Relaxed structures from a DFT study of F on C's site in SiC (P63mc)

They can include metastable forms and reference structures, such as a clean host or a free molecule. Learned potentials proposed many of the starting structures, and made any amorphous part.

A periodic cell (C199FSi200, net moment 1 μB), relaxed in HSE06:
400
Lattice="15.3642 0 0 -7.6821 13.3058 0 0 0 20.1129" pbc="T T T"
Si 6.143 0.001 -0.001
Si 3.072 5.324 -0.001
Si 6.144 5.324 -0.001
Si -4.611 7.986 -0.001
Si -1.536 7.984 -0.001
Si 1.536 7.984 0
Si 4.608 7.984 -0.001
Si -3.073 10.645 -0.001
Si 0 10.645 -0.001
C 3.07 0.001 1.882
C 6.141 0.001 1.885
C 9.209 0.003 1.877
C 12.27 0.007 1.853
C 15.354 0.006 1.867
C 1.545 2.67 1.856
C 4.606 2.662 1.884
C 7.677 2.663 1.883
C 10.747 2.666 1.878
C 13.811 2.677 1.853
C 0 5.323 1.882
C 3.072 5.323 1.887
C 6.143 5.324 1.885
C 9.214 5.326 1.883
C 12.285 5.33 1.877
C -4.612 7.988 1.885
C -1.536 7.984 1.885
C 1.537 7.983 1.886
C 4.608 7.985 1.887
C 7.68 7.986 1.884
C -6.148 10.647 1.882
C -3.073 10.645 1.885
C 0 10.644 1.885
C 3.072 10.644 1.882
C 6.142 10.633 1.856
Si -0.006 1.813 2.441
Si 6.11 12.405 2.441
Si 3.07 1.776 2.508
Si 6.142 1.774 2.514
Si 9.212 1.775 2.51
Si 12.283 1.779 2.496
Si -1.544 4.447 2.502
Si 1.536 4.435 2.514
Si 4.608 4.436 2.515
Si 7.679 4.437 2.514
Si 10.751 4.441 2.51
Si -3.075 7.101 2.513
Si 0.001 7.096 2.515
Si 3.074 7.096 2.518
Si 6.145 7.098 2.515
Si 9.217 7.1 2.514
Si -4.609 9.76 2.515
Si -1.535 9.757 2.514
Si 1.537 9.757 2.515
Si 4.61 9.759 2.514
Si 7.68 9.76 2.508
Si -6.146 12.419 2.492
Si -3.075 12.418 2.515
Si -0.005 12.419 2.513
Si 3.059 12.42 2.502
C -0.012 1.824 4.303
C 6.097 12.405 4.303
C 3.067 1.769 4.403
C 6.141 1.772 4.405
C 9.21 1.774 4.4
C 12.283 1.779 4.39
C 1.535 4.42 4.413
C 4.608 4.432 4.407
C 7.68 4.437 4.406
C 10.751 4.443 4.4
C -1.545 4.45 4.392
C -3.074 7.104 4.403
C 0.005 7.092 4.407
C 3.078 7.094 4.411
C 6.148 7.099 4.407
C 9.218 7.102 4.405
C -4.612 9.768 4.407
C -1.531 9.755 4.405
C 1.543 9.756 4.407
C 4.622 9.767 4.413
C 7.684 9.765 4.402
C -6.176 12.436 4.412
C -3.083 12.416 4.407
C -0.007 12.417 4.403
C 3.056 12.419 4.392
Si 15.288 0.044 4.707
Si 3.068 0.003 5.037
Si 9.208 0.002 5.028
Si 12.268 0 4.995
Si 1.524 2.635 5.026
Si -1.548 2.681 4.995
Si 4.605 2.657 5.028
Si 7.677 2.662 5.028
Si 10.741 2.669 5.021
Si -0.001 5.315 5.029
Si 3.071 5.315 5.031
Si 6.144 5.324 5.028
Si 9.215 5.327 5.028
Si 12.285 5.33 5.028
Si -4.609 7.989 5.029
Si -1.532 7.98 5.028
Si 1.541 7.981 5.03
Si 4.615 7.989 5.031
Si 7.684 7.99 5.028
Si -3.066 10.641 5.029
Si 0.006 10.643 5.028
Si 3.079 10.649 5.029
Si 9.214 10.648 5.037
Si 6.162 10.669 5.026
Si -1.541 13.304 5.029
F 14.89 0.274 6.289
C 9.204 0.002 6.914
C 1.493 2.538 6.923
C 4.602 2.648 6.914
C -1.55 2.724 6.873
C 7.668 2.662 6.913
C 10.725 2.678 6.898
C 0.009 5.302 6.916
C 3.065 5.297 6.916
C 6.143 5.324 6.913
C 9.211 5.334 6.913
C 12.282 5.334 6.914
C -4.6 7.982 6.914
C -1.522 7.971 6.914
C 1.548 7.977 6.915
C 4.628 8.003 6.916
C 7.69 7.997 6.914
C -6.095 10.626 6.918
C -3.039 10.625 6.914
C 0.019 10.639 6.914
C 3.095 10.648 6.916
C 6.231 10.744 6.923
C -4.567 13.272 6.918
C -1.53 13.299 6.914
C 4.548 13.287 6.873
Si 4.622 0.876 7.547
Si 7.678 0.887 7.543
Si 10.737 0.909 7.546
Si 0 3.517 7.541
Si 3.047 3.497 7.542
Si 6.135 3.548 7.542
Si 9.202 3.558 7.535
Si 12.263 3.553 7.546
Si -1.533 6.196 7.542
Si 1.537 6.2 7.541
Si 4.61 6.209 7.542
Si 7.678 6.219 7.542
Si 10.753 6.213 7.543
Si -3.056 8.856 7.543
Si 0.012 8.864 7.542
Si 3.082 8.875 7.542
Si 6.178 8.919 7.542
Si 9.234 8.865 7.547
Si -4.562 11.505 7.545
Si -1.515 11.525 7.543
Si 1.55 11.536 7.542
Si 4.636 11.548 7.541
Si 1.559 0.711 7.646
Si 7.846 11.601 7.646
Si 13.381 1.145 7.69
C 4.616 0.881 9.44
C 7.682 0.887 9.436
C 10.747 0.885 9.44
C 0.001 3.537 9.437
C 3.069 3.539 9.434
C 6.142 3.548 9.434
C 9.215 3.551 9.43
C 12.29 3.556 9.44
C -1.533 6.204 9.435
C 1.538 6.205 9.434
C 4.609 6.21 9.433
C 7.681 6.213 9.434
C 10.755 6.21 9.436
C -3.065 8.865 9.436
C 0.006 8.867 9.434
C 3.078 8.872 9.434
C 6.152 8.879 9.434
C 9.228 8.868 9.44
C -4.596 11.524 9.442
C -1.527 11.528 9.436
C 1.543 11.531 9.435
C 4.62 11.537 9.437
C 1.561 0.879 9.504
C 13.829 0.887 9.459
C 7.702 11.514 9.504
Si -1.54 2.676 10.079
Si 1.541 2.659 10.072
Si 4.609 2.656 10.056
Si 7.681 2.662 10.054
Si 10.753 2.662 10.054
Si -3.073 5.327 10.06
Si 0.003 5.317 10.054
Si 3.074 5.318 10.051
Si 6.145 5.323 10.054
Si 9.218 5.323 10.054
Si -4.603 7.98 10.059
Si -1.529 7.978 10.056
Si 1.542 7.981 10.054
Si 4.614 7.986 10.051
Si 7.686 7.987 10.056
Si -6.124 10.633 10.085
Si -3.06 10.637 10.06
Si 0.009 10.641 10.056
Si 3.079 10.646 10.054
Si 6.15 10.643 10.072
Si -7.668 13.298 10.08
Si -4.588 13.294 10.085
Si -1.53 13.302 10.059
Si 1.533 13.304 10.06
Si 4.595 13.302 10.08
C 4.61 2.659 11.943
C 7.682 2.661 11.941
C 10.754 2.662 11.942
C -3.071 5.325 11.947
C 0.002 5.32 11.942
C 3.075 5.32 11.939
C 6.146 5.322 11.941
C 9.219 5.323 11.941
C -4.605 7.983 11.946
C -1.532 7.981 11.943
C 1.54 7.982 11.94
C 4.613 7.984 11.939
C 7.685 7.985 11.943
C -3.065 10.641 11.947
C 0.005 10.642 11.943
C 3.076 10.644 11.942
C -1.534 13.303 11.946
C 1.535 13.304 11.947
C 15.36 0.002 11.962
C -1.536 2.665 11.957
C 1.537 2.663 11.955
C -6.134 10.641 11.963
C 6.145 10.644 11.955
C -4.6 13.298 11.963
C 4.607 13.304 11.957
Si 0.001 1.776 12.583
Si 3.075 1.773 12.577
Si 6.147 1.772 12.571
Si 9.217 1.774 12.57
Si 12.288 1.776 12.575
Si -1.535 4.44 12.576
Si 1.538 4.436 12.575
Si 4.611 4.434 12.569
Si 7.683 4.435 12.569
Si 10.755 4.437 12.57
Si -3.069 7.097 12.574
Si 0.004 7.095 12.57
Si 3.076 7.095 12.567
Si 6.148 7.096 12.569
Si 9.221 7.097 12.571
Si -4.6 9.754 12.581
Si -1.53 9.754 12.573
Si 1.54 9.755 12.57
Si 4.61 9.756 12.575
Si 7.685 9.757 12.577
Si -6.143 12.418 12.582
Si -3.065 12.413 12.581
Si 0.001 12.416 12.574
Si 3.069 12.416 12.576
Si 6.145 12.417 12.583
C 0 1.776 14.47
C 3.074 1.774 14.467
C 6.146 1.773 14.463
C 9.217 1.774 14.462
C 12.29 1.775 14.465
C -1.536 4.438 14.466
C 1.537 4.437 14.465
C 4.61 4.435 14.462
C 7.682 4.436 14.462
C 10.755 4.437 14.462
C -3.071 7.098 14.465
C 0.002 7.097 14.462
C 3.074 7.096 14.46
C 6.147 7.096 14.462
C 9.22 7.097 14.463
C -4.605 9.756 14.47
C -1.534 9.756 14.465
C 1.537 9.756 14.462
C 4.608 9.756 14.465
C 7.683 9.757 14.467
C -6.145 12.419 14.47
C -3.069 12.416 14.47
C -0.001 12.417 14.465
C 3.071 12.417 14.466
C 6.144 12.418 14.47
Si 0 0 15.086
Si 3.075 -0.001 15.086
Si 6.147 -0.001 15.086
Si 9.216 0 15.083
Si 12.289 0 15.084
Si -1.538 2.664 15.084
Si 1.538 2.663 15.085
Si 4.611 2.661 15.083
Si 7.682 2.661 15.082
Si 10.752 2.663 15.081
Si -3.073 5.325 15.083
Si 0.001 5.324 15.084
Si 3.074 5.323 15.082
Si 6.146 5.322 15.082
Si 9.218 5.323 15.082
Si -4.608 7.983 15.086
Si -1.534 7.983 15.085
Si 1.538 7.983 15.082
Si 4.609 7.982 15.082
Si 7.683 7.983 15.083
Si -6.143 10.643 15.086
Si -3.069 10.643 15.089
Si 0.001 10.643 15.085
Si 3.072 10.643 15.084
Si 6.145 10.643 15.085
C -0.001 0.001 16.969
C 3.074 0 16.971
C 6.145 0 16.972
C 9.215 0 16.968
C 12.288 0.001 16.968
C -1.539 2.664 16.968
C 1.537 2.663 16.969
C 4.61 2.662 16.968
C 7.68 2.662 16.968
C 10.751 2.664 16.965
C -3.075 5.326 16.968
C 0 5.325 16.969
C 3.073 5.324 16.968
C 6.145 5.323 16.969
C 9.217 5.324 16.968
C -4.61 7.984 16.972
C -1.536 7.984 16.971
C 1.537 7.984 16.969
C 4.608 7.983 16.968
C 7.682 7.983 16.968
C -6.145 10.644 16.971
C -3.072 10.644 16.973
C 0 10.644 16.971
C 3.071 10.644 16.969
C 6.145 10.643 16.969
Si 1.537 0.888 17.593
Si 4.609 0.888 17.598
Si 7.68 0.889 17.598
Si 10.749 0.89 17.591
Si 13.825 0.889 17.591
Si 6.145 3.549 17.598
Si -0.001 3.551 17.593
Si 3.075 3.551 17.593
Si 9.215 3.55 17.596
Si 12.286 3.552 17.591
Si -1.537 6.21 17.597
Si 1.537 6.21 17.597
Si 4.609 6.21 17.598
Si 7.681 6.21 17.598
Si 10.753 6.211 17.598
Si -3.073 8.87 17.6
Si 0 8.871 17.599
Si 3.072 8.87 17.597
Si 6.145 8.868 17.593
Si 9.218 8.87 17.598
Si -4.609 11.532 17.598
Si -1.536 11.532 17.6
Si 1.535 11.532 17.597
Si 4.607 11.531 17.593
Si 7.682 11.531 17.593
C 1.536 0.889 19.483
C 4.607 0.889 19.49
C 7.677 0.889 19.489
C 10.745 0.893 19.479
C 13.822 0.89 19.48
C -0.002 3.551 19.482
C 3.077 3.553 19.482
C 6.143 3.55 19.489
C 9.213 3.552 19.487
C 12.282 3.554 19.479
C -1.538 6.211 19.489
C 1.536 6.211 19.489
C 4.608 6.211 19.491
C 7.679 6.211 19.489
C 10.751 6.213 19.489
C -3.073 8.871 19.492
C 0 8.871 19.491
C 3.072 8.871 19.489
C 6.144 8.865 19.482
C 9.217 8.872 19.49
C -4.61 11.532 19.49
C -1.537 11.532 19.492
C 1.535 11.533 19.489
C 4.606 11.532 19.482
C 7.68 11.531 19.483
Si 3.072 0.001 20.106
Si 9.213 0.002 20.106
Si 12.279 0.005 20.089
Si 15.361 0.002 20.091
Si 1.541 2.668 20.092
Si 4.608 2.663 20.11
Si 7.678 2.663 20.11
Si 10.748 2.665 20.104
Si 13.818 2.67 20.089
Si 0 5.324 20.108
Si 9.215 5.325 20.11
Si 12.287 5.327 20.106
Si 7.68 7.984 20.11
Si -6.147 10.646 20.106
Si 3.071 10.644 20.108
Si 6.142 10.637 20.092

A periodic cell (C199FSi200, net moment 1 μB), relaxed in HSE06:
400
Lattice="15.3642 0 0 -7.6821 13.3058 0 0 0 20.1129" pbc="T T T"
Si 7.681 2.662 -0.001
Si 3.074 5.323 -0.001
Si 6.146 5.322 -0.001
Si 9.217 5.323 -0.002
Si -1.535 7.983 0
Si 1.538 7.983 0.002
Si 4.609 7.982 -0.001
Si 0.002 10.644 0
C 12.27 0.008 1.846
C 1.552 2.672 1.847
C 13.81 2.676 1.846
C 6.144 10.626 1.847
C 3.083 0.002 1.865
C 6.146 -0.001 1.884
C 9.215 0.001 1.883
C 15.36 0.003 1.868
C 4.61 2.661 1.882
C 7.68 2.662 1.885
C 10.75 2.664 1.879
C -3.076 5.325 1.883
C 0.002 5.32 1.885
C 3.075 5.322 1.887
C 6.146 5.322 1.885
C 9.217 5.323 1.885
C -4.608 7.983 1.884
C -1.533 7.981 1.886
C 1.539 7.982 1.889
C 4.61 7.982 1.887
C 7.683 7.983 1.882
C -3.069 10.643 1.883
C 0.003 10.643 1.886
C 3.075 10.644 1.885
C 9.222 10.636 1.865
Si -0.002 1.824 2.423
Si 6.101 12.396 2.423
Si 3.073 1.774 2.502
Si 6.146 1.773 2.514
Si 9.216 1.775 2.513
Si 12.287 1.777 2.494
Si -1.54 4.44 2.508
Si 1.54 4.433 2.514
Si 4.611 4.434 2.515
Si 7.682 4.436 2.515
Si 10.753 4.437 2.513
Si -3.072 7.098 2.514
Si 0.003 7.094 2.518
Si 3.076 7.095 2.519
Si 6.147 7.096 2.515
Si 9.219 7.097 2.514
Si -4.605 9.755 2.511
Si -1.532 9.755 2.515
Si 1.54 9.756 2.518
Si 4.613 9.756 2.514
Si 7.683 9.757 2.502
Si -6.121 12.405 2.46
Si -3.068 12.416 2.511
Si 0 12.417 2.514
Si 3.066 12.42 2.508
C -0.007 1.829 4.278
C 6.095 12.398 4.278
C 3.07 1.767 4.396
C 6.144 1.771 4.406
C 9.216 1.774 4.405
C 12.288 1.776 4.39
C -1.54 4.435 4.404
C 1.539 4.417 4.413
C 4.611 4.431 4.406
C 7.682 4.435 4.406
C 10.754 4.437 4.405
C -3.07 7.098 4.405
C 0.007 7.088 4.41
C 3.081 7.092 4.412
C 6.151 7.098 4.406
C 9.221 7.099 4.406
C -4.607 9.762 4.404
C -1.529 9.753 4.406
C 1.547 9.756 4.41
C 4.627 9.765 4.413
C 7.687 9.764 4.396
C -6.143 12.418 4.356
C -3.076 12.415 4.404
C 0 12.416 4.405
C 3.072 12.422 4.404
Si 15.323 0.024 4.568
Si 3.071 0 5.027
Si 9.217 0 5.029
Si 12.29 0.007 5.011
Si 1.526 2.629 5.023
Si 4.606 2.655 5.027
Si 7.68 2.661 5.028
Si 10.751 2.663 5.026
Si 13.821 2.659 5.011
Si -3.074 5.324 5.029
Si 0.004 5.31 5.032
Si 3.073 5.312 5.031
Si 6.146 5.322 5.028
Si 9.218 5.325 5.028
Si -4.607 7.986 5.029
Si -1.529 7.978 5.029
Si 1.544 7.979 5.031
Si 4.618 7.988 5.031
Si 7.686 7.989 5.027
Si -6.147 10.647 5.027
Si -3.065 10.64 5.029
Si 0.009 10.642 5.029
Si 3.085 10.648 5.032
Si 6.168 10.67 5.023
Si -1.537 13.302 5.029
F 15.065 0.173 6.156
C 9.215 -0.001 6.914
C 12.284 0.014 6.909
C 1.486 2.531 6.922
C 4.602 2.648 6.912
C 7.676 2.661 6.914
C 10.747 2.666 6.913
C 13.812 2.661 6.909
C -3.074 5.326 6.914
C 0.007 5.294 6.919
C 3.066 5.294 6.917
C 6.145 5.323 6.913
C 9.215 5.328 6.914
C -4.6 7.98 6.915
C -1.522 7.971 6.915
C 1.549 7.976 6.917
C 4.63 8.004 6.917
C 7.69 7.997 6.912
C -6.109 10.636 6.909
C -3.045 10.628 6.914
C 0.018 10.639 6.915
C 3.101 10.653 6.919
C 6.233 10.754 6.922
C -4.584 13.278 6.909
C -1.529 13.299 6.915
Si 4.612 0.876 7.542
Si 7.681 0.886 7.544
Si 10.747 0.892 7.543
Si 3.041 3.491 7.541
Si 6.136 3.547 7.542
Si 9.211 3.553 7.542
Si 12.283 3.553 7.543
Si -1.529 6.196 7.544
Si 1.538 6.196 7.543
Si 4.61 6.209 7.543
Si 7.679 6.219 7.542
Si 10.756 6.211 7.544
Si -3.058 8.859 7.543
Si 0.012 8.864 7.543
Si 3.085 8.876 7.543
Si 6.179 8.927 7.541
Si 9.23 8.874 7.542
Si -4.576 11.513 7.541
Si -1.519 11.525 7.543
Si 1.552 11.532 7.544
Si -0.004 3.505 7.551
Si 4.645 11.557 7.551
Si 1.517 0.691 7.66
Si 13.7 0.961 7.69
Si 7.843 11.647 7.66
C 4.606 0.881 9.437
C 7.678 0.887 9.436
C 10.743 0.889 9.438
C -0.008 3.536 9.446
C 3.063 3.538 9.434
C 6.139 3.548 9.434
C 9.213 3.551 9.435
C 12.284 3.557 9.438
C -1.535 6.206 9.436
C 1.536 6.205 9.435
C 4.608 6.21 9.433
C 7.679 6.215 9.434
C 10.753 6.213 9.436
C -3.067 8.867 9.436
C 0.004 8.868 9.435
C 3.076 8.873 9.435
C 6.15 8.884 9.434
C 9.223 8.877 9.437
C -4.603 11.528 9.44
C -1.531 11.529 9.436
C 1.54 11.532 9.436
C 4.616 11.545 9.446
C 1.541 0.881 9.516
C 13.782 0.913 9.542
C 7.69 11.531 9.516
Si 9.212 0 10.059
Si 12.262 0.005 10.101
Si 15.351 0.008 10.106
Si 1.532 2.66 10.078
Si 4.603 2.656 10.055
Si 7.678 2.662 10.055
Si 10.751 2.664 10.058
Si 13.809 2.684 10.101
Si -3.076 5.328 10.059
Si 0 5.317 10.058
Si 3.071 5.317 10.051
Si 6.144 5.324 10.054
Si 9.215 5.326 10.055
Si -4.607 7.986 10.057
Si -1.532 7.981 10.056
Si 1.54 7.981 10.055
Si 4.613 7.988 10.051
Si 7.684 7.991 10.055
Si -6.133 10.643 10.085
Si -3.066 10.641 10.059
Si 0.005 10.642 10.056
Si 3.078 10.648 10.058
Si 6.145 10.649 10.078
Si -4.602 13.296 10.085
Si -1.538 13.303 10.057
C 9.215 -0.001 11.946
C 4.607 2.66 11.942
C 7.68 2.662 11.941
C 10.752 2.663 11.945
C -3.074 5.326 11.946
C 0 5.323 11.946
C 3.073 5.321 11.94
C 6.145 5.323 11.94
C 9.217 5.324 11.941
C -4.608 7.985 11.944
C -1.534 7.983 11.943
C 1.538 7.983 11.941
C 4.611 7.985 11.94
C 7.682 7.987 11.942
C -3.069 10.643 11.946
C 0.002 10.643 11.943
C 3.072 10.644 11.946
C -1.537 13.304 11.944
C 15.357 0.005 11.983
C -1.54 2.675 11.975
C 1.534 2.665 11.961
C -6.138 10.643 11.964
C 6.141 10.645 11.961
C -4.604 13.3 11.964
C 4.595 13.302 11.975
Si -0.003 1.781 12.592
Si 3.072 1.774 12.578
Si 6.144 1.773 12.57
Si 9.215 1.774 12.571
Si 12.286 1.777 12.583
Si -1.537 4.446 12.585
Si 1.536 4.438 12.577
Si 4.609 4.435 12.569
Si 7.681 4.436 12.569
Si 10.753 4.438 12.571
Si -3.073 7.099 12.572
Si 0.002 7.097 12.571
Si 3.075 7.096 12.567
Si 6.146 7.097 12.569
Si 9.219 7.098 12.57
Si -4.604 9.756 12.581
Si -1.533 9.756 12.572
Si 1.537 9.756 12.571
Si 4.607 9.756 12.577
Si 7.682 9.759 12.578
Si -6.146 12.419 12.588
Si -3.069 12.415 12.581
Si -0.002 12.417 12.572
Si 3.063 12.414 12.585
Si 6.138 12.418 12.592
C -0.002 1.778 14.478
C 3.073 1.775 14.468
C 6.145 1.773 14.462
C 9.216 1.774 14.463
C 12.288 1.776 14.471
C -1.537 4.443 14.473
C 1.536 4.439 14.468
C 4.609 4.436 14.461
C 7.681 4.436 14.462
C 10.754 4.438 14.463
C -3.072 7.099 14.464
C 0.001 7.098 14.463
C 3.073 7.097 14.46
C 6.145 7.097 14.461
C 9.219 7.098 14.462
C -4.606 9.757 14.47
C -1.535 9.757 14.464
C 1.535 9.756 14.463
C 4.606 9.756 14.468
C 7.682 9.757 14.468
C -6.145 12.419 14.475
C -3.07 12.416 14.47
C -0.002 12.417 14.464
C 3.066 12.416 14.473
C 6.141 12.418 14.478
Si -0.002 0.001 15.088
Si 3.075 0 15.086
Si 6.146 -0.001 15.085
Si 9.214 0 15.086
Si 12.286 0 15.088
Si -1.54 2.666 15.088
Si 1.537 2.664 15.087
Si 4.61 2.662 15.082
Si 7.681 2.662 15.082
Si 10.751 2.664 15.083
Si -3.075 5.327 15.086
Si 0 5.327 15.087
Si 3.073 5.324 15.083
Si 6.145 5.323 15.082
Si 9.217 5.324 15.082
Si -4.608 7.983 15.085
Si -1.535 7.984 15.085
Si 1.537 7.983 15.083
Si 4.608 7.982 15.083
Si 7.682 7.983 15.082
Si -6.144 10.643 15.086
Si -3.07 10.643 15.088
Si 0 10.644 15.085
Si 3.069 10.642 15.087
Si 6.143 10.643 15.087
C -0.001 0.001 16.971
C 3.075 0 16.97
C 6.146 0 16.97
C 9.214 0 16.97
C 12.287 0.001 16.971
C -1.54 2.665 16.971
C 1.538 2.664 16.97
C 4.611 2.662 16.967
C 7.681 2.662 16.969
C 10.75 2.664 16.966
C -3.075 5.326 16.97
C 0 5.326 16.971
C 3.074 5.325 16.968
C 6.145 5.323 16.969
C 9.217 5.323 16.969
C -4.609 7.983 16.97
C -1.536 7.984 16.971
C 1.537 7.983 16.97
C 4.608 7.982 16.968
C 7.682 7.981 16.967
C -6.145 10.643 16.97
C -3.071 10.643 16.972
C 0 10.644 16.971
C 3.07 10.643 16.971
C 6.144 10.642 16.97
Si 1.538 0.888 17.591
Si 4.612 0.889 17.595
Si 7.68 0.888 17.599
Si 10.748 0.89 17.592
Si 13.825 0.889 17.591
Si 6.146 3.549 17.597
Si 0 3.552 17.593
Si 3.077 3.552 17.592
Si 9.215 3.55 17.597
Si 12.285 3.552 17.592
Si -1.537 6.21 17.599
Si 1.537 6.21 17.599
Si 4.609 6.209 17.598
Si 7.681 6.209 17.597
Si 10.753 6.21 17.599
Si -3.072 8.87 17.599
Si 0.001 8.87 17.6
Si 3.073 8.869 17.599
Si 6.145 8.865 17.592
Si 9.218 8.868 17.595
Si -4.607 11.531 17.595
Si -1.535 11.532 17.599
Si 1.535 11.532 17.599
Si 4.606 11.53 17.593
Si 7.682 11.53 17.591
C 1.539 0.888 19.481
C 4.613 0.889 19.485
C 7.68 0.888 19.49
C 10.745 0.893 19.479
C 13.824 0.889 19.479
C 6.146 3.55 19.489
C 0 3.551 19.481
C 3.08 3.553 19.479
C 9.214 3.551 19.488
C 12.282 3.554 19.479
C -1.537 6.209 19.491
C 1.537 6.21 19.492
C 4.609 6.209 19.491
C 7.681 6.208 19.489
C 10.753 6.21 19.49
C -3.072 8.869 19.491
C 0.001 8.87 19.492
C 3.073 8.87 19.492
C 6.145 8.862 19.479
C 9.218 8.866 19.485
C -4.607 11.53 19.485
C -1.535 11.532 19.491
C 1.537 11.532 19.491
C 4.607 11.531 19.481
C 7.682 11.529 19.481
Si 0 0 20.087
Si 3.079 0.001 20.096
Si 6.146 0 20.111
Si 9.215 0.001 20.109
Si 12.279 0.005 20.084
Si 1.545 2.669 20.086
Si 4.611 2.663 20.108
Si 10.749 2.664 20.105
Si 13.817 2.67 20.084
Si -3.075 5.325 20.109
Si 0.001 5.323 20.11
Si -4.609 7.983 20.111
Si 7.682 7.981 20.108
Si -6.144 10.639 20.096
Si -3.07 10.643 20.11
Si 3.073 10.644 20.11
Si 6.144 10.633 20.086
